Relaxed crystal structures

MgV3O4 (P4/mmm), relaxed in r2SCAN+U:
{"group": "P4/mmm", "cell": {"a": 3.043, "c": 8.592}, "sites": [["Mg", "1a", 0, 0, 0], ["V", "2h", 0.5, 0.5, 0.2492], ["V", "1b", 0, 0, 0.5], ["O", "1c", 0.5, 0.5, 0], ["O", "2g", 0, 0, 0.2447], ["O", "1d", 0.5, 0.5, 0.5]]}

LiAlV4O6 (C2), relaxed in r2SCAN+U:
{"group": "C2", "cell": {"a": 5.194, "b": 8.871, "c": 5.148, "beta": 108.76}, "sites": [["Al", "2a", 0, 0.1667, 0], ["Li", "2a", 0, 0.8339, 0], ["V", "2a", 0, 0.5022, 0], ["V", "2b", 0, -0.0084, 0.5], ["V", "2b", 0, 0.3416, 0.5], ["V", "2b", 0, 0.6704, 0.5], ["O", "4c", 0.228, 0.0145, 0.2291], ["O", "4c", 0.2299, 0.3198, 0.2282], ["O", "4c", 0.2739, 0.6668, 0.2391]]}

LiAlV4O6 (P2/m), relaxed in r2SCAN+U:
{"group": "P2/m", "cell": {"a": 5.109, "b": 2.906, "c": 7.51, "beta": 88.41}, "sites": [["Al", "1a", 0, 0, 0], ["Li", "1e", 0.5, 0.5, 0], ["V", "2m", 0.3393, 0, 0.3216], ["V", "2n", 0.8323, 0.5, 0.3288], ["O", "2m", 0.694, 0, 0.1512], ["O", "2n", 0.1493, 0.5, 0.1424], ["O", "1c", 0, 0, 0.5], ["O", "1h", 0.5, 0.5, 0.5]]}

LiAlV4O6 (C2/m), relaxed in r2SCAN+U:
{"group": "C2/m", "cell": {"a": 5.289, "b": 9.005, "c": 5.114, "beta": 111.55}, "sites": [["Al", "2a", 0, 0, 0], ["Li", "2d", 0, 0.5, 0.5], ["V", "4g", 0, 0.3362, 0], ["V", "4h", 0, 0.1721, 0.5], ["O", "4i", 0.2143, 0, 0.7731], ["O", "8j", 0.2357, 0.1539, 0.2345]]}

LaVO3 (Imma), relaxed in r2SCAN+U:
{"group": "Imma", "cell": {"a": 5.458, "b": 7.946, "c": 5.582}, "sites": [["La", "4e", 0, 0.25, 0.5046], ["V", "4a", 0, 0, 0], ["O", "4e", 0, 0.25, 0.0812], ["O", "8g", 0.25, 0.9547, 0.25]]}

La2VTcO6 (R-3), relaxed in r2SCAN+U:
{"group": "R-3", "cell": {"a": 5.683, "c": 13.418}, "sites": [["La", "6c", 0, 0, 0.2501], ["V", "3a", 0, 0, 0], ["Tc", "3b", 0, 0, 0.5], ["O", "18f", 0.5756, 0.9957, 0.2496]]}

LiAlV4O6 (C2/m), relaxed in r2SCAN+U:
{"group": "C2/m", "cell": {"a": 12.99, "b": 2.945, "c": 6.179, "beta": 103.57}, "sites": [["Al", "2a", 0, 0, 0], ["Li", "2c", 0, 0, 0.5], ["V", "4i", 0.6645, 0, 0.3368], ["V", "4i", 0.6665, 0, 0.8304], ["O", "4i", 0.4984, 0, 0.2086], ["O", "4i", 0.1522, 0, 0.0769], ["O", "4i", 0.1645, 0, 0.5837]]}

LiAlV4O6 (C2/m), relaxed in PBE+U:
{"group": "C2/m", "cell": {"a": 5.349, "b": 9.088, "c": 5.191, "beta": 111.49}, "sites": [["Al", "2a", 0, 0, 0], ["Li", "2d", 0, 0.5, 0.5], ["V", "4g", 0, 0.3363, 0], ["V", "4h", 0, 0.1712, 0.5], ["O", "4i", 0.2134, 0, 0.7745], ["O", "8j", 0.2354, 0.1544, 0.2342]]}
